Rb3CrTe4 (I-43m)

Rb3CrTe4 was modelled from Rb3CrSe4 (I-43m; itself a constructed crystal) by replacing Se by Te.

VASP relaxed the cell in PBEsol, with PBE PAW potentials (Cr_pv, Rb_sv, Te), a 500 eV cutoff, Gaussian smearing of 0.1 eV. That geometry also served for r2SCAN (GPAW). A copy was also relaxed with the machine-learned potential SevenNet-l3i5.

Computing times, on virtual CPUs of a shared Intel Xeon server
Method | k-points | One run
PBEsol (VASP) | 6×6×6 | not given
r2SCAN (GPAW) | 6×6×6 | 3.7 min on 8 CPUs
SevenNet-l3i5 | n/a | under 1 s on 1 CPU
One run is the wall time to compute the 8-atom cell from scratch, at fixed geometry with those k-points, plus any analysis of its bands, orbitals and charges, which differs between methods.

A machine-learned potential finds that this structure, once disturbed, distorts and gains at least 13 meV per atom. The density of states is a broadened average over interpolated bands, and can be 20% or more from the value at the Fermi level itself. Bulk Rb3CrTe4 was computed with parallel spins. At its relaxed geometry under PBEsol, one antiparallel start ends about 50 meV per magnetic atom higher, and no other order was tried.

The crystal is cubic (I-43m). Its primitive cell in POSCAR format:
Rb3CrTe4
1.0
-4.2884 4.2884 4.2884
4.2884 -4.2884 4.2884
4.2884 4.2884 -4.2884
Cr Te Rb
1 4 3
Direct
0 0 0
0.3328 0 0
0 0.3328 0
0.6672 0.6672 0.6672
0 0 0.3328
0.5 0.5 0
0.5 0 0.5
0 0.5 0.5

Property | Method and value
Formation energy (eV/atom) | PBEsol gives −0.512, SevenNet-l3i5 gives −0.548
Spin moment per atom (μB) | PBEsol gives 0.13, r2SCAN gives 0.12
Volume per atom (Å³) | PBEsol gives 39.43, SevenNet-l3i5 gives 42.13
Density of states at E_F (states/eV per atom) | PBEsol gives 0.52, r2SCAN gives 0.59

It has no band gap in PBEsol, and the states at the Fermi level are mainly Cr d and Te p. The hybrid HSE06 in the program VASP has no result, as it failed a test of convergence. PBEsol+DMFT in the program w2dynamics has no result, as its self-consistent loop didn't settle.

At 0 K, SevenNet-l3i5 finds almost no stiffness against one strain.